Relaxed structures: Cu6Sn5 with Ni on 2 of 12 Cu sites

The cell and atoms relaxed within their starting symmetry. The learned potential PET-MAD chose the sites of any additives.

The crystal (Cu10Ni2Sn10), relaxed in r2SCAN:
{"group": "C2/c", "cell": {"a": 10.933, "b": 7.24, "c": 9.741, "beta": 98.75}, "sites": [["Cu", "4a", 0, 0, 0], ["Cu", "8f", 0.1002, 0.4851, 0.2012], ["Cu", "8f", 0.1962, 0.0023, 0.8953], ["Ni", "4e", 0, 0.1639, 0.25], ["Sn", "4e", 0, 0.1894, 0.75], ["Sn", "8f", 0.1068, 0.3364, 0.4644], ["Sn", "8f", 0.2091, 0.1603, 0.1456]]}
